Relaxed surfaces of Mn3Al5Y4 (P-6m2)

Miller indices refer to the conventional cell with roughly a = 5.6 Å, c = 8.9 Å. A slab's termination, or an adsorbate's site, needn't be the most stable one. Unless it was free, the lattice is the bulk crystal's, which may come from another functional.

A (0001) slab (20 Al, 12 Mn and 16 Y atoms), relaxed in r2SCAN with the first 24 atoms held:
48
Lattice="5.5506 0 0 0.0187 9.6199 0 0 0 31.7488" pbc="T T F"
Y 5.498 3.204 12.148
Y 2.732 8.014 12.148
Al 0.016 0.007 12.718
Al 2.801 4.817 12.718
Y 2.787 1.606 13.364
Y 0.021 6.416 13.364
Al 5.551 1.636 15.038
Al 1.369 3.999 15.038
Al 4.193 3.995 15.038
Al 2.785 6.446 15.038
Al 1.428 8.805 15.038
Al 4.153 8.809 15.038
Y 2.787 1.606 16.711
Y 0.021 6.416 16.711
Al 0.016 0.007 17.357
Al 2.801 4.817 17.357
Y 5.498 3.204 17.927
Y 2.732 8.014 17.927
Mn 1.471 0.836 19.568
Mn 4.204 0.784 19.568
Mn 2.735 3.166 19.568
Mn 1.438 5.594 19.568
Mn 4.256 5.646 19.568
Mn 5.52 7.976 19.568
Y 2.812 1.595 7.836
Y 0.046 6.405 7.836
Al 0.026 0.004 8.283
Al 2.811 4.814 8.283
Y 5.459 3.192 8.923
Y 2.693 8.002 8.923
Mn 1.468 0.823 10.514
Mn 4.198 0.792 10.484
Mn 2.768 3.169 10.5
Mn 1.432 5.602 10.484
Mn 4.253 5.633 10.514
Mn 5.552 7.979 10.5
Y 5.512 3.211 21.237
Y 2.746 8.021 21.237
Al 0.031 0.007 21.775
Al 2.816 4.816 21.775
Y 2.797 1.62 22.66
Y 0.031 6.43 22.66
Al 0.023 1.618 24.064
Al 1.408 4.021 24.053
Al 4.19 4.028 24.072
Al 2.808 6.428 24.064
Al 1.424 8.838 24.072
Al 4.193 8.831 24.053

A (0001) slab (20 Al, 12 Mn and 16 Y atoms, net moment 0.3 μB), relaxed in r2SCAN with the first 26 atoms held:
48
Lattice="5.5506 0 0 0.0187 9.6199 0 0 0 33.4225" pbc="T T F"
Y 5.498 3.204 12.148
Y 2.732 8.014 12.148
Al 0.016 0.007 12.718
Al 2.801 4.817 12.718
Y 2.787 1.606 13.364
Y 0.021 6.416 13.364
Al 5.551 1.636 15.038
Al 1.369 3.999 15.038
Al 4.193 3.995 15.038
Al 2.785 6.446 15.038
Al 1.428 8.805 15.038
Al 4.153 8.809 15.038
Y 2.787 1.606 16.711
Y 0.021 6.416 16.711
Al 0.016 0.007 17.357
Al 2.801 4.817 17.357
Y 5.498 3.204 17.927
Y 2.732 8.014 17.927
Mn 1.471 0.836 19.568
Mn 4.204 0.784 19.568
Mn 2.735 3.166 19.568
Mn 1.438 5.594 19.568
Mn 4.256 5.646 19.568
Mn 5.52 7.976 19.568
Y 5.498 3.204 21.209
Y 2.732 8.014 21.209
Y 2.814 1.582 7.873
Al 0.054 0.137 8.319
Al 2.783 4.701 8.403
Y 2.681 7.847 8.738
Y 5.491 3.416 8.805
Mn 1.47 0.823 10.503
Mn 4.193 0.784 10.487
Mn 2.738 3.148 10.529
Mn 1.444 5.606 10.545
Mn 4.239 5.662 10.496
Mn 5.469 8.03 10.493
Al 0.017 0.02 21.762
Al 2.798 4.786 21.77
Y 0.027 6.426 22.399
Y 2.78 1.613 22.699
Al 0.005 1.633 24.05
Al 1.36 4.017 24.086
Al 4.198 4.02 24.111
Al 1.399 8.817 24.103
Al 4.186 8.809 24.088
Al 2.786 6.43 24.152
Y 5.559 6.42 25.554

A (10-10) slab (30 Al, 18 Mn and 24 Y atoms), relaxed in r2SCAN with the first 24 atoms held:
72
Lattice="10.6251 0 0 -4.8301 9.4638 0 0 0 28.2468" pbc="T T F"
Y 3.88 0.866 12.498
Al 6.752 2.351 12.462
Y -0.993 3.849 12.498
Y 6.778 5.597 12.498
Al -0.976 7.083 12.462
Y 1.905 8.581 12.498
Mn 0.724 1.182 13.231
Mn 3.621 5.914 13.231
Mn 2.184 3.567 13.316
Mn 5.082 8.299 13.316
Al 8.733 1.144 14.11
Al 4.776 3.567 14.11
Al 1.005 5.876 14.11
Al -2.951 8.298 14.11
Al 6.013 1.144 14.909
Al 7.49 3.555 14.908
Al -1.714 5.876 14.909
Al -0.238 8.287 14.908
Y 2.825 1.471 15.645
Y 0.026 3.185 15.645
Y 5.723 6.203 15.645
Y 2.924 7.917 15.645
Mn 2.894 4.727 15.785
Mn 5.792 9.459 15.785
Al 5.313 0 7.561
Al -2.415 4.732 7.561
Y 8.271 1.459 7.663
Y 5.267 3.298 7.663
Y 0.543 6.191 7.663
Y -2.46 8.03 7.663
Mn 2.207 3.604 8.601
Mn 5.105 8.336 8.601
Mn 0.717 1.171 8.68
Mn 3.614 5.903 8.68
Al 3.367 1.196 9.287
Al -0.465 3.543 9.287
Al 6.264 5.928 9.287
Al 2.432 8.274 9.287
Al 6.052 1.208 10.014
Al 7.469 3.521 10.03
Al -1.675 5.94 10.014
Al -0.259 8.253 10.03
Y 9.178 0.829 10.835
Y 4.294 3.82 10.835
Y 1.45 5.561 10.835
Y -3.434 8.552 10.835
Mn 1.455 2.377 11.007
Mn 4.353 7.109 11.007
Y 8.222 1.455 17.297
Y 5.286 3.253 17.297
Al 8.198 4.711 17.26
Y 0.495 6.187 17.297
Y -2.442 7.985 17.297
Al 0.47 9.443 17.26
Mn 0.715 1.168 18.231
Mn 2.188 3.574 18.155
Mn 3.613 5.9 18.231
Mn 5.086 8.306 18.155
Al 3.377 1.157 18.925
Al -0.505 3.534 18.925
Al 6.274 5.889 18.925
Al 2.393 8.265 18.925
Al 6.06 1.22 19.652
Al 7.436 3.467 19.652
Al -1.668 5.952 19.652
Al -0.292 8.199 19.652
Y 9.123 0.798 20.472
Mn 1.437 2.347 20.457
Y 4.291 3.757 20.472
Y 1.395 5.53 20.472
Mn 4.335 7.079 20.457
Y -3.436 8.488 20.472

A (10-11) slab (20 Al, 12 Mn and 16 Y atoms, net moment 1.1 μB), relaxed in r2SCAN with the first 22 atoms held:
48
Lattice="5.5506 0 0 -2.766 10.2587 0 0 0 31.8725" pbc="T T F"
Al 0.019 1.276 12.25
Y -0.034 4.563 12.28
Y 0.04 10.042 13.008
Mn 1.456 7.133 13.622
Mn -1.276 7.158 13.667
Al 2.819 4.816 13.972
Al 1.387 2.384 14.337
Al 4.212 2.382 14.333
Y 2.75 9.718 14.99
Y 0.04 4.995 15.687
Mn -0.012 8.25 15.726
Al 2.819 0.718 16.147
Al 2.804 3.531 16.498
Y 2.75 6.818 16.529
Y 0.04 2.039 17.256
Mn -1.31 9.388 17.87
Mn 1.508 9.413 17.916
Al 0.053 7.071 18.22
Al 1.446 4.637 18.582
Al 4.172 4.639 18.586
Y 2.75 1.714 19.238
Y 2.825 7.25 19.935
Al 0.04 6.582 7.908
Al 0.046 9.244 8.017
Y 2.808 2.126 8.078
Y 2.814 7.834 8.629
Mn 1.481 4.869 9.382
Mn 4.205 4.851 9.36
Al 0.042 2.538 9.757
Al 1.432 0.115 10.055
Al 4.153 0.121 10.076
Y -0.031 7.507 10.778
Y 2.8 2.727 11.371
Mn 2.754 5.986 11.462
Al 2.808 8.728 11.862
Mn -0.01 0.253 19.974
Al 0.058 2.98 20.414
Al 0.041 5.781 20.777
Y -0.023 9.061 20.785
Y 2.834 4.34 21.511
Mn 1.46 1.386 22.135
Mn 4.271 1.359 22.132
Al 2.845 9.294 22.48
Al -1.33 6.919 22.862
Al 1.432 6.909 22.854
Y -0.03 3.952 23.474
Mn 2.671 2.489 24.012
Y 0.114 9.613 24.016

A (10-12) slab (40 Al, 24 Mn and 32 Y atoms), relaxed in r2SCAN with the first 36 atoms held:
96
Lattice="11.0971 0 0 -0.0146 13.2181 0 0 0 28.2376" pbc="T T F"
Y 2.784 2.325 11.81
Y 8.333 2.325 11.81
Mn -0.009 11.192 11.983
Mn 5.54 11.192 11.983
Al 0.013 0.708 12.445
Al 5.561 0.708 12.445
Al 2.78 7.392 12.524
Al 8.328 7.392 12.524
Al 0.018 3.499 13.003
Al 5.566 3.499 13.003
Y 2.804 12.419 13.082
Y 8.352 12.419 13.082
Mn 1.381 9.548 13.531
Mn 6.93 9.548 13.531
Mn 4.133 9.486 13.589
Mn 9.681 9.486 13.589
Y 0.037 6.666 13.991
Y 5.585 6.666 13.991
Y 2.784 4.62 14.247
Y 8.333 4.62 14.247
Al 1.432 1.717 14.681
Al 4.154 1.718 14.68
Al 6.981 1.717 14.681
Al 9.702 1.718 14.68
Y 0.003 12.04 15.109
Y 5.551 12.04 15.109
Mn 2.773 7.688 15.282
Mn 8.321 7.688 15.282
Al 2.78 10.423 15.743
Al 8.328 10.423 15.743
Al 0.013 3.889 15.823
Al 5.561 3.889 15.823
Al 2.785 13.214 16.302
Al 8.333 13.214 16.302
Y 0.037 8.916 16.38
Y 5.585 8.916 16.38
Y 2.734 11.694 7.841
Y 8.282 11.694 7.841
Al 4.167 8.8 8.135
Al 9.716 8.8 8.135
Al 1.373 8.801 8.155
Al 6.922 8.801 8.155
Y 0.005 5.911 8.486
Y 5.554 5.911 8.486
Mn 2.772 1.493 8.848
Mn 8.32 1.493 8.848
Al 2.773 4.211 9.161
Al 8.322 4.211 9.161
Al -0.011 10.876 9.288
Al 5.537 10.876 9.288
Al 2.78 7.006 9.662
Al 8.328 7.006 9.662
Y 0.004 2.624 9.76
Y 5.552 2.624 9.76
Mn 4.168 13.013 10.233
Mn 9.717 13.013 10.233
Mn 1.348 12.989 10.264
Mn 6.896 12.989 10.264
Y 2.814 10.185 10.695
Y 8.362 10.185 10.695
Y 0.003 8.098 11.01
Y 5.552 8.098 11.01
Al 1.361 5.206 11.332
Al 4.204 5.208 11.336
Al 6.91 5.206 11.332
Al 9.753 5.208 11.336
Mn 4.137 6.029 16.907
Mn 9.686 6.029 16.907
Mn 1.379 5.987 16.958
Mn 6.927 5.987 16.958
Y 2.819 3.178 17.291
Y 8.368 3.178 17.291
Y 0.022 1.048 17.553
Y 5.57 1.048 17.553
Al 1.359 11.408 17.97
Al 4.196 11.407 17.965
Al 6.908 11.408 17.97
Al 9.745 11.407 17.965
Y 2.769 8.608 18.435
Y 8.317 8.608 18.435
Mn 0.008 4.23 18.654
Mn 5.556 4.23 18.654
Al 2.785 0.316 19.037
Al 8.333 0.316 19.037
Al 5.537 7.019 19.035
Al 11.086 7.019 19.035
Al -0.003 9.679 19.555
Al 5.546 9.679 19.555
Y 2.824 5.412 19.71
Y 8.372 5.412 19.71
Mn 1.412 2.423 19.996
Mn 6.961 2.423 19.996
Mn 4.134 2.377 20.064
Mn 9.683 2.377 20.064
Y -0.002 12.671 20.487
Y 5.546 12.671 20.487

A (20-21) slab (50 Al, 30 Mn and 40 Y atoms), relaxed in r2SCAN with the first 46 atoms held:
120
Lattice="11.0971 0 0 2.767 18.7504 0 0 0 26.5129" pbc="T T F"
Al 5.561 8.421 11.393
Al 11.11 8.421 11.393
Y 2.819 4.304 11.887
Y 8.367 4.304 11.887
Mn 4.163 15.267 12.301
Mn 9.711 15.267 12.301
Y 2.784 18.217 12.326
Y 8.333 18.217 12.326
Mn 5.554 5.854 12.444
Mn 11.103 5.854 12.444
Mn 6.914 15.245 12.383
Mn 12.463 15.245 12.383
Al 5.561 12.905 12.583
Al 11.11 12.905 12.583
Al 2.799 1.093 12.72
Al 8.348 1.093 12.72
Y 2.819 7.476 12.729
Y 8.367 7.476 12.729
Al 4.154 10.458 12.759
Al 6.981 10.458 12.76
Al 9.702 10.458 12.759
Al 12.529 10.458 12.76
Y 5.566 2.701 13.185
Y 11.114 2.701 13.185
Al 5.561 17.178 13.718
Al 11.11 17.178 13.718
Y 2.819 13.062 14.212
Y 8.367 13.062 14.212
Mn 1.396 5.275 14.626
Mn 6.944 5.275 14.626
Mn 4.147 5.253 14.709
Mn 9.696 5.253 14.709
Y 5.566 8.224 14.651
Y 11.114 8.224 14.651
Mn 5.554 14.612 14.769
Mn 11.103 14.612 14.769
Al 2.794 2.912 14.909
Al 8.343 2.912 14.909
Al 2.799 9.851 15.045
Al 8.348 9.851 15.045
Al 1.387 0.465 15.084
Al 4.214 0.465 15.085
Al 6.935 0.465 15.084
Al 9.762 0.465 15.085
Y 2.819 16.234 15.055
Y 8.367 16.234 15.055
Y 2.768 0.697 7.688
Y 8.316 0.697 7.688
Mn 6.952 16.502 7.827
Mn 12.501 16.502 7.827
Mn 4.081 16.473 7.927
Mn 9.63 16.473 7.927
Al 5.55 2.357 8.01
Al 11.098 2.357 8.01
Mn 2.773 7.157 8.042
Mn 8.322 7.157 8.042
Y 5.553 8.754 8.135
Y 11.102 8.754 8.135
Al 2.801 14.06 8.083
Al 8.35 14.06 8.083
Al 4.191 11.686 8.168
Al 6.951 11.681 8.163
Al 9.74 11.686 8.168
Al 12.499 11.681 8.163
Y 2.765 4.033 8.503
Y 8.313 4.033 8.503
Al 2.766 18.492 9.083
Al 8.315 18.492 9.083
Y 5.596 14.227 9.435
Y 11.144 14.227 9.435
Mn 4.203 6.503 10.009
Mn 9.752 6.503 10.009
Y 2.778 9.488 10.014
Y 8.326 9.488 10.014
Mn 1.327 6.488 10.054
Mn 6.875 6.488 10.054
Mn 2.747 15.811 10.158
Mn 8.295 15.811 10.158
Al 5.554 4.135 10.268
Al 11.103 4.135 10.268
Al 1.43 1.73 10.387
Al 4.136 1.731 10.374
Al 6.978 1.73 10.387
Al 9.684 1.731 10.374
Al 5.569 11.087 10.392
Al 11.117 11.087 10.392
Y 5.594 17.468 10.386
Y 11.143 17.468 10.386
Y 2.792 12.726 10.939
Y 8.341 12.726 10.939
Y 5.575 11.498 15.491
Y 11.124 11.498 15.491
Al 2.798 7.236 16.067
Al 8.347 7.236 16.067
Y 5.583 3.054 16.51
Y 11.131 3.054 16.51
Mn 4.151 13.989 16.936
Mn 6.98 14.003 16.882
Mn 9.699 13.989 16.936
Mn 12.528 14.003 16.882
Mn 2.854 4.599 17.007
Mn 8.402 4.599 17.007
Y 5.561 16.878 17.034
Y 11.109 16.878 17.034
Al 2.794 11.652 17.161
Al 8.343 11.652 17.161
Y 5.596 6.328 17.418
Y 11.145 6.328 17.418
Al 4.26 9.286 17.382
Al 6.887 9.29 17.392
Al 9.809 9.286 17.382
Al 12.435 9.29 17.392
Al 2.782 18.613 17.462
Al 8.331 18.613 17.462
Y 2.821 1.495 17.726
Y 8.369 1.495 17.726
Al 2.782 15.938 18.073
Al 8.331 15.938 18.073
Y 5.579 11.978 18.69
Y 11.127 11.978 18.69

A (11-22) slab (50 Al, 30 Mn and 40 Y atoms, net moment 1.4 μB), relaxed in r2SCAN with the first 36 atoms held:
120
Lattice="9.6199 0 0 -0.0215 21.2523 0 0 0 27.1329" pbc="T T F"
Y 8.019 4.909 11.478
Y 6.416 10.158 11.519
Y 8.009 15.535 11.478
Y 6.405 20.784 11.519
Mn 3.171 6.301 12.346
Mn 3.161 16.927 12.346
Al 1.647 0.965 12.383
Al 1.636 11.592 12.383
Y 8.019 7.707 13.192
Y 8.009 18.334 13.192
Y 6.427 2.387 13.267
Y 6.416 13.013 13.267
Al 4.013 0.253 13.546
Al 4.002 10.879 13.546
Al 8.818 0.227 13.588
Al 0.018 2.934 13.611
Mn 0.792 5.532 13.602
Mn 5.654 5.51 13.638
Al 4.822 8.154 13.554
Al 8.807 10.853 13.588
Al 0.007 13.56 13.611
Mn 5.643 16.136 13.638
Mn 0.781 16.158 13.602
Al 4.812 18.78 13.554
Y 3.215 3.459 13.844
Y 3.204 14.085 13.844
Y 1.611 8.709 13.885
Y 1.6 19.335 13.885
Mn 7.987 4.852 14.713
Al 6.451 10.142 14.75
Mn 7.976 15.478 14.713
Al 6.44 20.768 14.75
Y 1.622 0.937 15.634
Y 3.215 6.258 15.559
Y 1.611 11.563 15.634
Y 3.204 16.884 15.559
Al 1.577 3.855 7.904
Y 7.966 10.686 8.474
Y 7.928 21.229 8.48
Y 6.484 5.319 8.566
Y 6.456 15.921 8.566
Al 3.998 3.173 8.761
Al 4.017 13.781 8.834
Al 4.815 0.474 8.944
Al 8.889 3.069 8.879
Y 3.183 6.269 8.925
Mn 0.742 8.448 8.935
Al 8.896 13.742 8.856
Mn 0.711 18.988 8.925
Al 0.074 5.767 8.98
Mn 5.633 8.45 8.982
Al 4.826 11.105 8.951
Al -0.016 16.391 9.025
Y 3.112 16.818 8.96
Mn 5.581 19.053 8.976
Y 1.648 0.96 9.106
Y 1.653 11.597 9.123
Al 6.476 2.417 9.97
Mn 8.005 7.729 9.956
Al 6.465 13.068 9.992
Mn 7.956 18.345 9.97
Y 3.175 9.139 10.899
Y 3.16 19.748 10.892
Y 1.642 3.851 11.041
Y 1.625 14.464 10.974
Al 3.99 1.687 11.21
Al 8.817 1.686 11.159
Al 4.823 4.405 11.191
Mn 5.576 6.969 11.172
Al 9.593 9.653 11.178
Al 3.995 12.314 11.223
Al 8.81 12.349 11.162
Al 4.828 15.022 11.224
Mn 5.532 17.603 11.177
Al 9.585 20.252 11.177
Mn 0.863 6.955 11.269
Mn 0.849 17.551 11.278
Al 0.051 6.689 15.934
Al 8.815 9.392 15.902
Al 8.799 20.032 15.916
Al 4.799 1.476 15.98
Mn 5.619 4.115 15.962
Al 4.003 9.396 15.984
Al 4.802 12.057 15.99
Mn 5.607 14.695 15.959
Al 0.038 17.306 15.958
Al 3.992 20.055 15.984
Mn 0.83 4.088 16.066
Mn 0.849 14.721 16.085
Y 6.445 17.888 16.1
Y 7.981 2.037 16.182
Y 6.443 7.269 16.165
Y 7.979 12.636 16.192
Mn 3.19 3.397 17.034
Mn 3.229 14.01 17.067
Al 1.653 8.661 17.168
Al 1.657 19.322 17.194
Y 7.945 4.906 18.004
Y 6.463 10.048 18.028
Y 7.977 15.493 17.994
Y 6.436 20.723 18.016
Al 4.728 5.338 18.131
Mn 0.767 2.595 18.203
Al 9.602 10.589 18.21
Mn 0.798 13.197 18.215
Al 4.829 15.947 18.197
Al 9.565 21.237 18.236
Mn 5.623 2.678 18.292
Al 8.828 7.901 18.286
Al 4.058 7.978 18.292
Mn 5.643 13.222 18.293
Al 4.067 18.646 18.268
Al 8.797 18.53 18.358
Y 3.173 0.667 18.618
Y 1.695 5.829 18.59
Y 3.167 11.173 18.622
Y 1.709 16.448 18.593
Mn 8.045 1.967 19.223
Mn 8.068 12.534 19.216
Al 6.369 17.835 19.225

A (20-23) slab (60 Al, 36 Mn and 48 Y atoms), relaxed in r2SCAN with the first 62 atoms held:
144
Lattice="11.0971 0 0 -2.7961 23.1689 0 0 0 27.9277" pbc="T T F"
Mn 1.381 11.715 11.885
Mn 6.93 11.715 11.885
Mn 0.006 0.038 12.001
Mn 5.554 0.038 12.001
Mn 4.133 11.661 11.952
Mn 9.681 11.661 11.952
Al 0.013 2.81 12.068
Al 5.561 2.81 12.068
Al 0.018 5.652 12.224
Al 5.566 5.652 12.224
Al -1.409 17.211 12.256
Al 1.418 17.211 12.257
Al 4.139 17.211 12.256
Al 6.966 17.211 12.257
Y 0.037 8.927 12.75
Y 5.585 8.927 12.75
Y 2.819 1.409 12.913
Y 8.367 1.409 12.913
Y 0.003 14.406 13.092
Y 5.551 14.406 13.092
Al -0.002 19.523 13.077
Al 5.547 19.523 13.077
Y 2.784 6.938 13.296
Y 8.333 6.938 13.296
Mn 1.351 21.747 13.834
Mn 6.9 21.747 13.834
Mn -1.4 21.8 13.767
Mn 4.148 21.8 13.767
Mn 2.773 10.123 13.883
Mn 8.321 10.123 13.883
Al 2.78 12.896 13.95
Al 8.328 12.896 13.95
Al 1.432 4.127 14.139
Al 4.154 4.128 14.138
Al 6.981 4.127 14.139
Al 9.702 4.128 14.138
Al 2.785 15.738 14.106
Al 8.333 15.738 14.106
Y 2.804 19.013 14.632
Y 8.352 19.013 14.632
Y 0.037 11.494 14.795
Y 5.585 11.494 14.795
Y 0.017 1.322 14.974
Y 5.566 1.322 14.974
Al 0.013 6.439 14.959
Al 5.561 6.439 14.959
Y 0.003 17.024 15.177
Y 5.551 17.024 15.177
Mn 4.163 8.717 15.649
Mn 9.711 8.717 15.649
Mn 1.366 8.663 15.715
Mn 6.914 8.663 15.715
Mn -0.009 20.209 15.765
Mn 5.54 20.209 15.765
Al -0.002 22.981 15.832
Al 5.547 22.981 15.832
Al 2.799 2.654 15.988
Al 8.348 2.654 15.988
Al -1.349 14.213 16.02
Al 1.372 14.213 16.019
Al 4.199 14.213 16.02
Al 6.921 14.213 16.019
Y -0.047 23.077 7.835
Y 5.501 23.077 7.835
Mn 2.778 2.984 8.48
Mn 8.326 2.984 8.48
Al 1.389 20.275 8.539
Al 6.938 20.275 8.539
Al -1.407 20.278 8.559
Al 4.141 20.278 8.559
Y 0.006 4.39 9.207
Y 5.555 4.39 9.207
Y 2.777 17.481 9.304
Y 8.326 17.481 9.304
Al 2.756 22.494 9.379
Al 8.305 22.494 9.379
Y -0.043 10.04 9.719
Y 5.505 10.04 9.719
Mn 1.327 1.565 10.038
Mn 4.213 1.591 10.008
Mn 6.875 1.565 10.038
Mn 9.761 1.591 10.008
Al -0.005 15.916 10.235
Al 5.543 15.916 10.235
Mn -0.022 13.181 10.269
Mn 5.526 13.181 10.269
Al 0.001 18.727 10.309
Al 5.55 18.727 10.309
Al 1.38 7.161 10.376
Al 4.169 7.16 10.377
Al 6.928 7.161 10.376
Al 9.717 7.16 10.377
Y 0.033 22.021 10.873
Y 5.582 22.021 10.873
Y 2.771 14.424 11.038
Y 8.32 14.424 11.038
Y 2.779 4.383 11.205
Y 8.327 4.383 11.205
Al 2.761 9.416 11.225
Al 8.31 9.416 11.225
Y 2.769 20.004 11.488
Y 8.318 20.004 11.488
Y 2.819 5.941 16.495
Y 8.367 5.941 16.495
Y 2.802 21.62 16.63
Y 8.35 21.62 16.63
Al 2.776 16.525 16.749
Al 8.324 16.525 16.749
Y 2.778 11.505 16.873
Y 8.326 11.505 16.873
Y 0.016 3.877 17.077
Y 5.565 3.877 17.077
Mn -1.41 18.728 17.532
Mn 4.138 18.728 17.532
Mn 1.41 18.764 17.474
Mn 6.958 18.764 17.474
Mn 0.005 7.19 17.688
Mn 5.554 7.19 17.688
Al -0.006 9.996 17.66
Al 5.542 9.996 17.66
Al 0.004 12.731 17.832
Al 5.553 12.731 17.832
Al 1.38 1.08 17.904
Al 4.207 1.079 17.894
Al 6.929 1.08 17.904
Al 9.755 1.079 17.894
Y 0.002 15.906 18.33
Y 5.551 15.906 18.33
Y 2.825 8.506 18.55
Y 8.374 8.506 18.55
Al 2.786 3.355 18.638
Al 8.334 3.355 18.638
Y -0.007 21.474 18.83
Y 5.542 21.474 18.83
Mn 1.41 5.591 19.281
Mn 6.959 5.591 19.281
Al 2.766 20.127 19.308
Al 8.314 20.127 19.308
Mn 4.13 5.552 19.353
Mn 9.678 5.552 19.353
Al 2.763 22.755 19.694
Al 8.311 22.755 19.694
Y 0.014 2.693 20.187
Y 5.563 2.693 20.187
